Relaxed crystal structures

MnCl2 (P-3m1), relaxed in r2SCAN+U:
{"group": "P-3m1", "cell": {"a": 3.715, "c": 6.083}, "sites": [["Mn", "1a", 0, 0, 0], ["Cl", "2d", "1/3", "2/3", 0.2281]]}
